Relaxed surfaces of Y2AlO4Cl (Pbcm)

Miller indices refer to the conventional cell with roughly a = 6.2 Å, b = 7.0 Å, c = 11.0 Å. A slab's termination, or an adsorbate's site, needn't be the most stable one. Unless it was free, the lattice is the bulk crystal's, which may come from another functional.

A (100) slab (8 Al, 8 Cl, 32 O and 16 Y atoms), relaxed in r2SCAN+rVV10:
64
Lattice="6.7798 0 0 0 10.8271 0 0 0 28.2878" pbc="T T F"
Cl 1.477 2.707 7.969
Cl 1.913 8.12 7.969
Y 1.695 0 8.961
Y 1.695 5.414 8.961
O 3.761 0.643 9.243
O 3.761 4.771 9.243
O 6.409 6.057 9.243
O 6.409 10.184 9.243
Al 5.085 0 10.188
Al 5.085 5.414 10.188
Y 3.512 2.707 10.303
Y 6.657 8.12 10.303
O 1.679 1.363 10.802
O 1.679 4.05 10.802
O 1.711 6.777 10.802
O 1.711 9.464 10.802
O 5.172 1.364 11.366
O 5.172 4.05 11.366
O 4.998 6.777 11.366
O 4.998 9.463 11.366
Al 1.695 0 11.912
Y 0.16 2.707 11.944
Al 1.695 5.414 11.912
Y 3.23 8.12 11.944
O 0.454 0.522 13
O 0.454 4.891 13
O 2.936 5.936 13
O 2.936 10.305 13
Y 5.085 0 13.351
Y 5.085 5.414 13.351
Cl 2.487 2.707 13.718
Cl 0.903 8.12 13.718
Cl 5.877 2.707 14.57
Cl 4.293 8.12 14.57
Y 1.695 0 14.936
Y 1.695 5.414 14.936
O 3.844 0.522 15.287
O 3.844 4.891 15.287
O 6.325 5.936 15.287
O 6.325 10.305 15.287
Y 3.55 2.707 16.343
Y 6.62 8.12 16.343
Al 5.085 0 16.375
Al 5.085 5.414 16.375
O 1.782 1.364 16.922
O 1.782 4.05 16.922
O 1.608 6.777 16.922
O 1.608 9.463 16.922
O 5.069 1.363 17.485
O 5.069 4.05 17.485
O 5.101 6.777 17.485
O 5.101 9.464 17.485
Y 0.122 2.707 17.985
Y 3.268 8.12 17.985
Al 1.695 0 18.1
Al 1.695 5.414 18.1
O 0.371 0.643 19.045
O 0.371 4.771 19.045
O 3.019 6.057 19.045
O 3.019 10.184 19.045
Y 5.085 0 19.327
Y 5.085 5.414 19.327
Cl 4.867 2.707 20.319
Cl 5.303 8.12 20.319

A (001) slab (4 Al, 4 Cl, 16 O and 8 Y atoms), relaxed in r2SCAN+rVV10:
32
Lattice="6.0364 0 0 0 6.7798 0 0 0 26.1271" pbc="T T F"
Cl 3.213 0.001 6.916
Y 0.778 0.053 7.948
O 5.68 1.503 8.991
O 0.54 5.088 9.018
O 1.925 0.48 9.786
O 4.133 3.809 9.929
Y 3.81 1.684 10.322
Al 5.362 4.963 10.29
Al 0.738 1.676 10.36
Y 2.366 5.045 10.522
O 4.29 6.268 10.837
O 1.836 2.894 10.893
O 5.674 1.638 11.736
O 0.377 4.983 11.742
Cl 2.571 0.799 12.998
Y 5.256 6.532 13.023
Y 0.78 3.142 13.104
Cl 3.466 4.189 13.129
O 5.659 1.593 14.385
O 0.363 5.027 14.391
O 4.2 6.284 15.234
O 1.747 2.878 15.29
Y 3.671 1.655 15.605
Al 0.675 1.573 15.837
Y 2.226 5.074 15.805
Al 5.299 5.066 15.767
O 1.903 0.42 16.198
O 4.111 3.87 16.341
O 5.497 1.698 17.109
O 0.357 4.893 17.136
Y 5.259 3.443 18.18
Cl 2.824 3.391 19.211

A (100) slab (12 Al, 12 Cl, 48 O and 24 Y atoms), relaxed in r2SCAN+rVV10 with the first 40 atoms held:
96
Lattice="6.7798 0 0 0 10.8271 0 0 0 34.3241" pbc="T T F"
Y 5.085 0 13.454
Y 5.085 5.414 13.454
Cl 2.508 2.707 13.686
Cl 0.882 8.12 13.686
Cl 5.898 2.707 14.601
Cl 4.272 8.12 14.601
Y 1.695 0 14.834
Y 1.695 5.414 14.834
O 3.843 0.51 15.354
O 3.843 4.903 15.354
O 6.327 5.924 15.354
O 6.327 10.317 15.354
Y 3.555 2.707 16.375
Y 6.614 8.12 16.375
Al 5.085 0 16.473
Al 5.085 5.414 16.473
O 1.698 1.382 16.76
O 1.698 4.032 16.76
O 1.692 6.795 16.76
O 1.692 9.445 16.76
O 5.088 1.382 17.564
O 5.088 4.032 17.564
O 5.082 6.795 17.564
O 5.082 9.445 17.564
Al 1.695 0 17.851
Y 0.166 2.707 17.949
Al 1.695 5.414 17.851
Y 3.224 8.12 17.949
O 0.453 0.51 18.97
O 0.453 4.903 18.97
O 2.937 5.924 18.97
O 2.937 10.317 18.97
Y 5.085 0 19.49
Y 5.085 5.414 19.49
Cl 2.508 2.707 19.723
Cl 0.882 8.12 19.723
Cl 5.898 2.707 20.638
Cl 4.272 8.12 20.638
Y 1.695 0 20.87
Y 1.695 5.414 20.87
Cl 1.523 2.707 7.943
Cl 1.867 8.12 7.943
Y 1.695 0 8.948
Y 1.695 5.414 8.948
O 3.757 0.63 9.284
O 3.757 4.784 9.284
O 6.413 6.043 9.284
O 6.413 10.197 9.284
Al 5.085 0 10.24
Al 5.085 5.414 10.24
Y 3.502 2.707 10.333
Y 6.667 8.12 10.333
O 1.65 1.369 10.79
O 1.65 4.045 10.79
O 1.74 6.782 10.79
O 1.74 9.458 10.79
O 5.153 1.368 11.407
O 5.153 4.045 11.407
O 5.017 6.782 11.407
O 5.017 9.459 11.407
Al 1.695 0 11.884
Y 0.133 2.707 11.94
Al 1.695 5.414 11.884
Y 3.257 8.12 11.94
O 0.442 0.496 12.983
O 0.442 4.918 12.983
O 2.948 5.909 12.983
O 2.948 10.332 12.983
O 3.832 0.496 21.341
O 3.832 4.918 21.341
O 6.338 5.909 21.341
O 6.338 10.332 21.341
Al 5.085 0 22.44
Y 3.523 2.707 22.384
Al 5.085 5.414 22.44
Y 6.646 8.12 22.384
O 1.763 1.368 22.917
O 1.763 4.045 22.917
O 1.627 6.782 22.917
O 1.627 9.459 22.917
O 5.04 1.369 23.534
O 5.04 4.045 23.534
O 5.13 6.782 23.534
O 5.13 9.458 23.534
Y 0.112 2.707 23.991
Y 3.277 8.12 23.991
Al 1.695 0 24.085
Al 1.695 5.414 24.085
O 0.367 0.63 25.04
O 0.367 4.784 25.04
O 3.023 6.043 25.04
O 3.023 10.197 25.04
Y 5.085 0 25.376
Y 5.085 5.414 25.376
Cl 4.913 2.707 26.381
Cl 5.257 8.12 26.381
